Relaxed structures: amorphous SiO2/HfO2 with an oxide layer of 50% Dy and 50% Te

Each slab has the added oxide between SiO2 below and HfO2 above. Learned potentials melted, quenched and relaxed it. DFT then relaxed only its middle, for up to 12 steps.

A slab (Dy4Hf24O110Si24Te4), relaxed in r2SCAN:
166
Lattice="10.5 0 0 0 10.5 0 0 0 30" pbc="T T F"
O 10.41 6.859 5.441
O 7.79 6.24 5.451
O 4.939 6.402 5.503
O 6.233 4.165 5.676
O 9.533 4.225 5.781
O 2.525 7.428 5.826
O 0.733 9.463 5.812
O 2.498 0.951 5.991
Si 6.339 5.727 6.006
Si 9.263 5.832 6.033
O 10.414 1.648 6.097
O 7.831 2.153 6.073
O 5.089 1.95 6.235
Si 0.988 7.881 6.161
Si 1.001 0.464 6.439
Si 6.422 2.822 6.543
Si 9.294 2.764 6.507
Si 3.802 6.824 6.618
Si 3.625 1.691 6.902
O 2.949 3.075 7.389
O 6.349 5.993 7.613
O 4.55 7.909 7.583
O 3.467 5.588 7.651
O 9.305 6.053 7.658
O 0.857 7.606 7.764
O 0.977 0.293 8.044
O 1.061 4.887 8
O 3.947 0.714 8.136
O 9.174 3.035 8.13
O 6.599 3.22 8.13
O 7.126 8.416 8.088
Si 2.572 4.368 8.263
Si 5.906 7.375 8.318
Si 0.24 6.236 8.393
O 9.079 9.995 8.776
O 6.504 0.295 8.881
Si 7.905 3.385 9.107
Si 7.565 9.588 9.107
Si 0.094 10.291 9.288
Si 5.011 0.783 9.447
O 2.561 3.977 9.845
O 7.934 4.872 9.803
O 5.571 7.272 9.893
O 0.032 6.312 9.966
O 0.839 9.082 10.078
O 0.006 0.972 10.338
O 5.285 2.206 10.267
O 7.863 2.309 10.298
O 7.456 8.965 10.617
O 4.435 10.323 10.638
Si 1.628 3.667 11.16
Si 6.381 7.877 11.163
Si 6.577 2.394 11.302
O 0.056 3.201 11.267
Si 7.778 5.212 11.37
Si 0.238 6.13 11.543
Si 1.28 8.905 11.632
Si 0.565 1.481 11.756
O 2.103 2.199 11.769
O 7.085 6.582 11.816
O 2.863 8.664 11.834
O 1.497 5.158 11.869
O 6.992 3.921 12.016
O 9.294 5.437 12.085
Si 4.181 9.58 12.071
O 0.478 7.586 12.161
O 5.435 8.551 12.276
O 6.546 1.312 12.422
O 0.947 10.291 12.422
O 10.058 1.536 13.041
Dy 9.445 3.509 13.429
O 4.088 10.395 13.488
O 0.883 3.777 14.293
O 8.65 10.072 14.43
Hf 0.015 0.038 14.501
Dy 6.918 0.797 14.452
O 8.006 2.652 14.744
O 0.471 8.532 14.678
O 2.022 1.116 14.775
Si 3.538 0.541 14.93
O 4.704 1.766 15.171
O 10.215 1.652 15.812
Te 1.128 2.939 15.93
Te 9.752 8.09 16.049
O 3.643 10.096 16.207
O 10.072 3.936 16.593
O 7.133 0.906 16.699
Te 4.77 3.11 16.74
O 6.539 3.636 16.683
Te 4.551 7.091 16.683
Hf 8.396 2.602 16.768
O 10.268 9.794 16.759
O 3.487 5.574 16.894
O 0.24 6.828 16.935
O 6.204 6.443 17.292
O 4.908 1.777 18.094
Dy 3.271 0.05 18.414
O 1.371 1.341 18.414
Dy 10.335 5.204 18.418
O 3.934 7.505 18.422
O 8.872 1.46 18.453
O 8.348 3.91 18.505
Hf 6.929 0.238 18.582
O 1.79 3.974 18.611
O 5.323 9.597 18.633
O 1.529 9.252 18.708
O 8.451 9.384 18.702
O 4.992 4.349 18.808
Hf 10.392 10.463 18.843
Hf 6.906 5.337 18.946
Hf 3.12 5.452 19.149
O 8.686 6.468 19.121
O 1.318 6.395 19.425
O 6.753 1.637 20.039
Hf 1.557 2.594 20.103
O 3.369 1.607 20.172
Hf 8.671 2.678 20.209
Hf 4.983 2.783 20.205
O 6.492 6.88 20.155
Hf 8.334 8.083 20.229
Hf 5.002 8.241 20.207
Hf 1.752 8.081 20.283
O 10.324 1.373 20.465
O 10.264 3.989 20.539
O 3.481 6.83 20.628
O 10.265 9.014 20.581
O 3.336 9.417 20.645
O 3.287 4.084 20.712
O 6.874 4.123 20.663
O 6.792 9.368 20.726
O 1.554 2.918 22.328
O 5.052 2.917 22.328
O 8.553 2.917 22.329
O 1.551 8.167 22.329
O 5.054 8.167 22.331
O 8.553 8.167 22.331
O 1.554 0.193 22.524
O 5.056 0.192 22.524
O 8.553 0.191 22.529
O 1.557 5.443 22.521
O 5.053 5.442 22.525
O 8.554 5.441 22.528
Hf 3.304 4.328 22.813
Hf 6.802 4.329 22.813
Hf 10.305 4.329 22.812
Hf 3.304 9.579 22.813
Hf 6.803 9.578 22.818
Hf 10.304 9.578 22.816
Hf 1.555 1.665 23.911
Hf 5.055 1.663 23.912
Hf 8.554 1.664 23.913
Hf 1.555 6.913 23.911
Hf 5.053 6.913 23.914
Hf 8.555 6.913 23.914
O 3.305 0.516 24.338
O 6.803 0.516 24.343
O 10.305 0.516 24.338
O 3.304 2.956 24.284
O 6.8 2.955 24.284
O 10.305 2.955 24.282
O 3.305 5.765 24.34
O 6.802 5.766 24.338
O 10.307 5.763 24.337
O 3.3 8.207 24.283
O 6.803 8.206 24.289
O 10.304 8.203 24.286

A slab (Dy4Hf24O110Si24Te4), relaxed in r2SCAN:
166
Lattice="10.5 0 0 0 10.5 0 0 0 30" pbc="T T F"
O 7.074 5.351 5.382
O 8.519 3.264 5.453
O 4.987 6.878 5.542
O 9.658 9.838 5.574
O 0.181 1.954 5.721
O 0.359 4.674 5.734
O 10.15 7.222 5.745
O 5.812 2.971 5.82
O 2.232 6.563 5.812
O 7.643 7.976 5.823
O 3.707 4.437 5.857
Si 6.57 6.749 6.032
Si 9.993 3.36 6.145
Si 7.146 3.866 6.051
Si 3.713 6.039 6.205
Si 9.18 8.419 6.249
Si 0.732 6.16 6.313
Si 0.029 0.477 6.373
O 3.584 1.677 6.465
Si 4.358 3.107 6.554
O 1.559 10.446 6.581
Si 2.772 0.63 7.424
O 6.54 6.491 7.621
O 7.267 3.893 7.675
O 9.779 0.637 7.818
O 9.819 3.483 7.756
O 3.912 6.239 7.809
O 0.684 6.24 7.943
O 9.44 8.628 7.868
O 3.672 9.899 8.025
O 4.418 3.445 8.124
Si 8.556 4.02 8.63
Si 5.299 6.483 8.633
O 2.139 1.494 8.652
Si 9.726 9.904 8.894
O 8.817 5.601 8.953
O 6.09 10.407 9.144
O 5.179 7.965 9.22
Si 4.721 9.505 9.194
Si 10.333 6.032 9.311
Si 4.518 3.967 9.633
O 0.654 10.011 9.643
O 5.44 5.316 9.726
O 8.553 9.948 9.996
Si 1.399 0.943 10.053
O 8.535 3.341 10.055
O 3.02 4.357 10.078
O 0.187 2.007 10.344
O 0.434 4.654 10.305
O 10.362 7.18 10.426
Si 7.095 10.452 10.435
O 5.134 2.854 10.571
O 4.041 9.759 10.625
Si 9.945 3.295 10.838
O 7.204 1.406 11.109
Si 2.028 4.803 11.235
O 2.157 0.845 11.426
O 2.067 6.406 11.459
O 6.402 9.506 11.614
Si 5.956 2.218 11.808
Si 0.651 7.135 11.899
Si 4.84 9.992 12.021
O 5.006 1.05 12.426
O 9.605 3.546 12.362
O 1.973 3.909 12.515
O 0.701 8.56 12.547
O 6.38 3.294 12.88
O 10.482 6.028 12.896
O 3.978 9.298 13.173
Dy 1.854 10.202 13.256
Si 9.684 4.755 13.501
Te 8.148 9.004 13.731
O 8.217 5.317 13.81
O 8.515 0.343 13.987
O 6.515 8.62 14.424
O 0.905 1.351 14.549
Dy 2.163 3.305 14.633
Hf 6.703 4.31 14.588
O 10.335 3.87 14.707
O 4.664 4.609 14.81
Hf 9.352 1.904 15.019
O 3.662 1.607 15.061
O 9.262 8.522 15.258
Dy 4.397 8.96 15.33
O 2.184 9.618 15.344
O 7.62 2.84 15.44
O 5.797 0.073 16.044
O 2.403 5.003 16.059
Si 3.997 5.436 16.05
O 4.242 6.998 16.081
O 6.967 5.518 16.354
Hf 1.372 0.564 16.496
Te 4.73 1.439 16.602
O 9.924 1.191 16.661
O 1.959 2.507 16.949
Te 9.341 7.979 17.072
O 3.473 0.076 17.342
O 4.384 4.561 17.438
O 0.191 9.303 17.491
O 7.833 8.799 17.777
Hf 2.548 4.081 18.054
Te 6.88 4.875 18.101
O 8.442 5.748 18.777
O 1.695 5.63 18.906
O 5.767 6.181 18.858
O 1.626 0.618 19.024
O 5.417 0.625 19.032
O 8.84 0.206 19.38
Hf 3.562 10.045 19.368
Hf 0.185 9.725 19.543
Hf 6.963 9.745 19.474
O 3.142 3.009 19.749
O 4.996 8.703 19.741
O 10.136 7.857 19.862
O 2.107 8.661 19.886
O 7.32 2.942 20.195
O 10.49 2.824 20.303
Hf 1.666 6.737 20.491
Dy 5.371 2.134 20.61
Hf 8.737 6.564 20.619
Hf 5.444 6.938 20.646
O 7.333 8.115 20.563
Hf 8.79 1.804 20.673
Hf 1.669 1.909 20.656
O 3.479 0.604 21.076
O 3.566 6.117 21.067
O 0.167 0.381 21.217
O 7.007 0.472 21.163
O 0.025 5.729 21.215
O 6.977 5.659 21.216
O 1.786 1.711 22.798
O 5.292 1.707 22.797
O 8.789 1.71 22.801
O 1.786 6.961 22.799
O 5.291 6.958 22.795
O 8.792 6.959 22.795
O 1.79 4.432 22.994
O 5.29 4.43 22.988
O 8.79 4.431 22.997
O 1.789 9.683 22.997
O 5.29 9.68 22.991
O 8.789 9.682 22.991
Hf 0.038 0.297 23.283
Hf 3.54 0.295 23.28
Hf 7.04 0.297 23.282
Hf 0.04 5.547 23.283
Hf 3.54 5.546 23.279
Hf 7.04 5.545 23.277
Hf 1.79 2.959 24.383
Hf 5.289 2.96 24.381
Hf 8.789 2.959 24.387
Hf 1.788 8.21 24.385
Hf 5.29 8.208 24.381
Hf 8.789 8.209 24.381
O 0.039 1.665 24.758
O 3.539 1.663 24.752
O 7.04 1.664 24.757
O 0.04 4.107 24.811
O 3.541 4.105 24.806
O 7.036 4.107 24.808
O 0.037 6.914 24.758
O 3.541 6.912 24.753
O 7.041 6.914 24.751
O 0.036 9.357 24.809
O 3.54 9.354 24.807
O 7.038 9.356 24.808

A slab (Dy4Hf24O110Si24Te4), relaxed in r2SCAN:
166
Lattice="10.5 0 0 0 10.5 0 0 0 29" pbc="T T F"
O 1.726 0.815 5.065
O 8.563 4.352 5.118
O 8.873 7.211 5.198
O 9.904 9.843 5.186
O 4.494 1.259 5.264
O 7.326 1.817 5.389
O 9.898 2.016 5.423
O 2.766 3.223 5.446
Si 0.227 0.651 5.727
O 5.592 3.574 5.67
O 6.58 5.995 5.727
Si 2.967 1.622 5.757
Si 8.563 2.838 5.804
Si 8.208 5.837 5.774
Si 5.797 2.002 5.931
O 1.761 5.754 5.951
Si 9.53 8.482 6.013
Si 2.728 4.519 6.4
Si 5.654 4.928 6.535
O 0.451 7.987 6.567
O 4.114 5.325 6.661
Si 1.43 6.865 7.102
O 8.553 8.902 7.227
O 0.432 0.506 7.343
O 8.64 5.703 7.345
O 2.876 1.287 7.351
O 8.455 3.114 7.418
O 5.712 1.647 7.502
O 2.737 7.598 7.732
O 2.188 3.916 7.815
O 6.353 4.644 7.982
O 4.359 9.627 8.076
Si 7.969 4.474 8.192
Si 1.719 0.686 8.326
O 0.811 6.047 8.354
Si 5.326 0.389 8.485
O 6.681 10.021 8.645
Si 8.082 9.222 8.724
Si 3.19 8.746 8.765
Si 1.758 4.873 9.061
O 2.008 9.808 9.084
O 1.329 1.814 9.295
O 3.144 5.496 9.576
O 7.787 7.877 9.568
O 4.557 1.175 9.691
O 8.408 4.481 9.728
O 9.034 10.266 9.7
O 5.553 6.473 10.001
O 3.499 8.028 10.184
O 1.18 4.005 10.318
Si 4.005 6.507 10.46
Si 1.322 2.435 10.717
Si 6.749 7.324 10.698
Si 9.286 0.534 11.149
Si 4.377 1.499 11.279
Si 8.525 5.012 11.255
O 10.498 1.708 11.378
O 2.768 2.129 11.516
O 5.565 2.571 11.644
O 10.03 5.433 11.623
O 7.596 6.276 11.577
O 6.072 8.446 11.6
O 7.926 1.274 11.67
O 4.69 0.096 11.951
O 3.816 5.972 11.977
O 9.776 9.797 12.114
O 8.015 3.792 12.225
Si 7.016 2.447 12.389
Si 5.53 9.448 12.775
O 0.706 7.473 12.906
Si 0.234 5.863 13.039
O 1.6 4.995 13.266
O 6.778 9.94 13.62
Te 0.025 9.076 13.699
O 1.581 10.028 13.746
Te 3.537 6.055 13.841
O 4.386 8.867 13.774
O 5.503 6.152 13.937
O 3.864 1.627 14.035
O 6.802 2.566 13.982
Dy 2.134 2.767 14.072
O 9.643 5.671 14.175
Dy 8.522 3.951 14.663
O 3.692 4.309 14.655
O 0.015 2.734 14.806
Hf 3.481 10.256 15.021
O 8.593 1 15.32
Dy 5.171 2.645 15.618
O 7.337 7.708 15.808
Dy 7.088 9.996 15.754
O 2.196 1.194 15.944
O 6.896 4.885 15.875
Te 5.893 6.527 15.867
O 5.136 0.489 15.952
Te 9.969 1.706 16.337
O 3.098 8.78 16.325
O 8.952 3.281 16.824
O 3.696 2.968 17.602
O 9.126 9.387 17.555
O 6.337 2.981 17.675
O 1.224 6.232 17.828
O 3.712 6.193 17.839
O 6.385 9.364 17.774
O 1.129 2.946 17.873
O 8.919 6.234 17.863
O 6.41 6.279 17.941
Hf 2.359 1.22 17.979
Hf 2.46 7.945 18.026
O 1.425 9.853 18.025
Hf 7.686 4.529 18.096
Hf 7.881 7.968 18.218
Hf 2.542 4.575 18.301
O 4.067 0.828 18.941
O 9.39 1.112 19.089
Hf 5.203 2.709 19.283
O 4.017 8.229 19.293
Hf 10.307 9.773 19.25
O 9.204 4.355 19.45
Hf 5.041 6.329 19.441
Hf 10.358 6.265 19.361
Hf 5.392 9.837 19.399
Hf 10.388 2.73 19.506
O 3.99 4.484 19.688
O 9.234 8.028 19.718
O 6.516 4.516 19.806
O 1.236 7.957 19.783
O 6.394 1.079 19.902
O 1.373 1.196 19.851
O 1.258 4.593 19.886
O 6.523 7.979 19.902
O 0.095 2.788 21.509
O 5.345 2.788 21.515
O 0.093 6.29 21.511
O 5.343 6.291 21.516
O 0.093 9.788 21.51
O 5.342 9.789 21.516
O 2.624 2.789 21.709
O 7.872 2.79 21.713
O 2.622 6.289 21.709
O 7.87 6.292 21.713
O 2.621 9.79 21.71
O 7.87 9.79 21.713
Hf 1.51 1.04 21.993
Hf 6.759 1.04 22.001
Hf 1.511 4.538 21.994
Hf 6.761 4.54 21.999
Hf 1.509 8.039 21.994
Hf 6.757 8.041 22.003
Hf 4.096 2.788 23.099
Hf 9.348 2.789 23.097
Hf 4.093 6.288 23.1
Hf 9.346 6.29 23.097
Hf 4.093 9.789 23.1
Hf 9.346 9.789 23.097
O 0.141 1.04 23.465
O 2.948 1.04 23.523
O 5.39 1.039 23.473
O 8.201 1.04 23.526
O 0.142 4.537 23.465
O 2.949 4.539 23.524
O 5.39 4.539 23.47
O 8.202 4.542 23.525
O 0.141 8.04 23.468
O 2.948 8.039 23.522
O 5.389 8.039 23.475
O 8.201 8.041 23.526

A slab (Dy4Hf24O110Si24Te4), relaxed in r2SCAN:
166
Lattice="10.5 0 0 0 10.5 0 0 0 29" pbc="T T F"
O 9.453 1.031 5.04
O 0.976 9.902 5.032
O 2.692 1.472 5.052
O 9.105 8.671 5.238
O 3.424 9.337 5.225
O 3.265 4.152 5.274
O 4.354 6.725 5.298
O 8.498 3.562 5.421
Si 9.963 10.041 5.551
Si 2.359 10.477 5.647
O 0.69 3.065 5.67
O 5.934 4.643 5.709
Si 9.647 2.476 5.834
Si 2.338 2.895 5.802
O 8.193 6.123 5.765
Si 4.397 5.188 5.912
Si 4.208 8.184 6.045
Si 7.524 4.675 6.149
O 5.645 8.907 6.323
Si 8.807 7.499 6.371
O 10.143 7.243 7.234
O 9.979 10.101 7.173
O 2.252 0.192 7.279
O 9.347 2.107 7.397
O 2.799 2.696 7.359
O 3.351 7.867 7.398
O 7.481 0.161 7.525
O 3.961 5.355 7.481
O 7.769 8.031 7.478
Si 6.704 9.219 7.508
O 7.533 4.379 7.736
Si 9.003 0.622 7.955
Si 2.952 1.328 8.223
Si 3.072 6.487 8.233
O 1.5 6.109 8.366
O 4.458 0.77 8.487
Si 0.018 6.726 8.711
O 5.987 9.332 8.953
Si 7.892 4.947 9.204
O 9.325 5.718 9.193
O 9.305 0.39 9.503
Si 5.542 0.288 9.576
O 6.612 5.888 9.613
O 2.215 1.509 9.69
O 6.668 1.492 9.657
O 3.881 6.544 9.665
O 0.166 7.852 9.857
O 8.028 3.696 10.223
Si 5.281 6.332 10.443
Si 7.329 2.374 10.838
Si 8.942 0.003 11.02
O 5.001 0.111 11.042
O 3.704 3.179 10.958
Si 2.453 2.146 11.172
O 5.604 7.736 11.201
O 7.672 9.489 11.16
Si 0.692 8.459 11.283
O 2.205 8.912 11.262
O 8.403 1.426 11.641
O 5.101 5.266 11.649
O 10.205 9.73 11.674
O 1.154 2.929 11.774
O 6.212 2.88 11.904
Si 4.819 3.719 12.006
Si 6.867 8.369 12.002
O 2.839 1.18 12.436
O 0.562 7.292 12.431
Dy 3.816 9.604 12.397
O 7.93 7.284 12.527
O 10.499 4.787 13.151
Si 0.563 3.259 13.267
O 6.05 8.998 13.292
O 4.273 3.584 13.51
Si 0.478 6.282 13.677
O 4.938 0.693 13.948
O 9.979 2.238 13.859
Te 6.733 0.223 14.174
Te 7.896 6.129 14.183
Hf 3.433 1.96 14.344
O 1.76 3.268 14.463
O 9.664 6.75 14.595
O 1.746 6.19 14.682
O 3.692 8.73 14.671
O 2.049 0.448 14.951
O 6.878 1.887 15.253
O 7.256 7.511 15.318
Dy 10.474 1.07 15.56
O 4.709 5.918 15.601
Dy 2.899 4.809 15.84
O 8.067 5.014 15.847
Hf 5.23 7.755 15.77
O 6.354 9.805 15.789
O 9.302 9.814 15.787
Te 2.538 9.415 16.101
O 3.886 2.758 16.154
Hf 7.563 3.238 16.398
O 9.287 2.442 16.915
Hf 8.027 8.931 16.943
O 3.771 0.112 16.952
O 3.732 8.116 17.198
Te 9.968 5.748 17.535
O 6.148 8.083 17.748
O 8.642 7.139 17.848
Hf 4.587 2.06 17.971
O 6.336 3.342 17.961
O 0.796 7.029 18.044
O 0.814 0.906 18.063
O 1.001 4.125 18.145
O 6.04 0.603 18.226
Hf 4.702 9.468 18.548
Hf 10.331 2.509 18.674
O 8.874 4.726 18.848
O 8.33 9.657 18.788
O 3.67 3.497 18.852
O 3.73 0.83 19.368
O 3.157 6.067 19.637
Dy 7.239 7.482 19.64
O 3.031 9.007 19.555
O 8.603 2.125 19.717
Hf 1.867 0.306 19.796
Hf 7.279 0.555 19.814
Hf 7.215 3.87 19.817
Hf 1.732 7.434 19.814
Hf 2.248 4.368 19.858
O 6.318 5.613 20.226
O 6.039 9.24 20.234
O 6.07 2.243 20.328
O 1.046 2.262 20.299
O 0.669 9.239 20.34
O 0.697 5.721 20.395
O 2.002 7.476 21.948
O 2.004 0.477 21.953
O 7.255 0.477 21.955
O 2.003 3.971 21.951
O 7.253 3.973 21.956
O 7.251 7.475 21.954
O 4.726 0.472 22.143
O 9.976 0.48 22.149
O 4.725 3.969 22.148
O 9.974 3.975 22.147
O 4.724 7.471 22.145
O 9.974 7.476 22.149
Hf 0.593 2.228 22.437
Hf 5.843 2.221 22.436
Hf 0.588 5.725 22.433
Hf 5.839 5.721 22.436
Hf 0.59 9.227 22.435
Hf 5.841 9.223 22.436
Hf 3.258 0.471 23.537
Hf 8.506 0.476 23.54
Hf 3.255 3.969 23.537
Hf 8.506 3.974 23.54
Hf 3.252 7.47 23.534
Hf 8.503 7.474 23.539
O 1.962 2.225 23.912
O 7.212 2.225 23.913
O 1.958 5.726 23.904
O 7.208 5.728 23.911
O 1.96 9.222 23.908
O 7.209 9.225 23.911
O 4.405 2.218 23.962
O 9.655 2.228 23.966
O 4.399 5.719 23.96
O 9.65 5.724 23.962
O 4.402 9.221 23.958
O 9.651 9.227 23.96

A slab (Dy4Hf24O110Si24Te4), relaxed in r2SCAN:
166
Lattice="10.5 0 0 0 10.5 0 0 0 30" pbc="T T F"
O 9.097 1.572 5.397
O 8.231 4.339 5.486
O 7.171 6.848 5.487
O 8.261 9.441 5.543
O 0.413 10.182 5.786
Si 9.341 0.075 6.048
O 3.192 10.084 6.138
Si 8.939 3.014 6.189
O 5.529 4.785 6.157
Si 7.1 5.345 6.167
Si 7.196 8.347 6.175
O 5.653 8.899 6.193
O 5.599 0.946 6.371
O 2.897 3.779 6.61
O 10.487 3.394 6.7
Si 4.717 10.113 6.758
Si 1.708 10.411 6.77
O 1.726 1.472 7.208
O 7.702 2.66 7.213
Si 4.393 4.19 7.216
Si 1.526 3.075 7.274
Si 6.295 1.896 7.51
O 9.164 0.213 7.666
O 7.541 5.536 7.727
O 7.702 8.119 7.704
O 5.116 2.912 7.912
O 1.435 9.415 8.026
O 4.138 5.215 8.449
O 4.487 10.1 8.367
O 6.744 0.899 8.701
Si 7.386 6.855 8.671
O 1.603 3.578 8.807
Si 8.28 0.438 8.986
O 5.848 6.997 9.17
O 9.135 1.65 9.597
Si 1.528 9.379 9.613
O 8.616 6.797 9.7
Si 4.94 5.76 9.754
Si 4.329 10.116 9.995
O 0.652 8.159 10.187
O 3.022 9.178 10.185
O 8.138 9.813 10.19
O 0.931 0.25 10.271
O 5.936 4.585 10.328
Si 1.361 3.837 10.38
O 5.581 9.391 10.691
O 4.079 0.994 10.819
O 10.308 3.589 10.796
O 1.669 5.343 10.849
Si 9.247 2.398 10.996
O 4.044 6.287 10.975
O 2.384 2.901 11.169
Si 8.537 6.694 11.306
Si 7.058 9.248 11.28
O 7.712 2.793 11.353
Si 6.936 4.204 11.533
O 8.191 5.196 11.654
O 7.31 7.686 11.659
Si 0.613 7.976 11.799
Si 0.672 0.385 11.872
Si 2.726 6.003 11.913
Si 3.245 1.811 12.005
O 9.908 1.389 12.12
O 9.867 7.023 12.134
O 2.007 7.414 12.344
O 0.287 9.425 12.477
O 2.047 0.813 12.6
O 7.128 9.876 12.787
O 6.241 4.419 12.98
O 4.052 2.413 13.217
O 3.004 5.225 13.262
O 7.599 2.692 14.114
Te 6.04 9.094 14.249
Si 7.206 4.272 14.324
O 8.519 5.152 14.633
Dy 4.007 4.037 14.764
O 6.379 0.277 14.974
Te 8.597 1.347 14.964
O 7.171 8.002 15.189
O 10.111 2.381 15.324
O 2.177 8.601 15.366
Te 1.162 10.193 15.382
Dy 0.041 4.542 15.548
O 6.151 4.663 15.473
O 2.105 3.588 15.963
O 2.442 0.695 16.2
O 4.578 2.458 16.468
O 3.89 5.989 16.539
O 7.769 1.647 16.617
Dy 7.392 6.118 16.663
Hf 5.799 0.951 16.81
O 0.954 6.092 16.78
Hf 2.494 7.288 16.834
O 0.041 9.774 16.841
O 4.933 9.695 16.931
O 9.174 5.044 17.218
Hf 2.809 2.381 17.374
O 8.903 7.659 18.321
Te 9.912 2.418 18.364
O 6.617 4.718 18.36
O 1.122 1.457 18.514
O 3.548 7.808 18.511
Hf 10.234 6.038 18.63
O 6.173 7.658 18.623
O 1.036 7.761 18.622
O 6.384 0.472 18.663
Dy 4.711 5.737 18.678
O 3.662 0.857 18.802
O 3.325 3.804 18.802
Hf 10.054 9.283 18.812
O 9.193 0.646 18.867
O 0.532 4.097 18.87
Hf 4.914 9.418 18.953
O 8.849 2.781 19.924
O 8.694 5.813 20.038
Hf 7.518 7.574 20.114
Hf 2.256 0.645 20.2
Hf 7.558 0.685 20.227
Hf 7.33 4.249 20.164
Hf 2.054 4.318 20.246
Hf 2.349 7.703 20.238
O 8.667 9.276 20.31
O 3.35 5.962 20.363
O 0.897 9.589 20.448
O 3.46 9.413 20.47
O 0.862 6.048 20.59
O 6.406 2.434 20.7
O 6.184 5.926 20.715
O 6.205 9.469 20.666
O 1.435 2.442 20.8
O 2.168 0.711 22.333
O 7.42 0.719 22.339
O 2.17 4.215 22.334
O 7.42 4.209 22.339
O 2.169 7.713 22.338
O 7.419 7.713 22.338
O 4.892 0.715 22.528
O 10.141 0.713 22.528
O 4.892 4.213 22.532
O 10.142 4.215 22.53
O 4.893 7.713 22.533
O 10.141 7.714 22.532
Hf 0.756 2.464 22.814
Hf 6.009 2.464 22.825
Hf 0.757 5.965 22.82
Hf 6.006 5.962 22.822
Hf 0.757 9.464 22.818
Hf 6.007 9.465 22.82
Hf 3.42 0.712 23.918
Hf 8.672 0.713 23.923
Hf 3.42 4.211 23.921
Hf 8.672 4.212 23.923
Hf 3.421 7.712 23.922
Hf 8.671 7.713 23.922
O 2.126 2.464 24.288
O 4.567 2.461 24.347
O 7.377 2.466 24.302
O 9.82 2.462 24.343
O 2.126 5.964 24.295
O 4.568 5.962 24.346
O 7.377 5.965 24.295
O 9.819 5.963 24.346
O 2.126 9.467 24.293
O 4.567 9.463 24.344
O 7.377 9.467 24.293
O 9.819 9.464 24.346
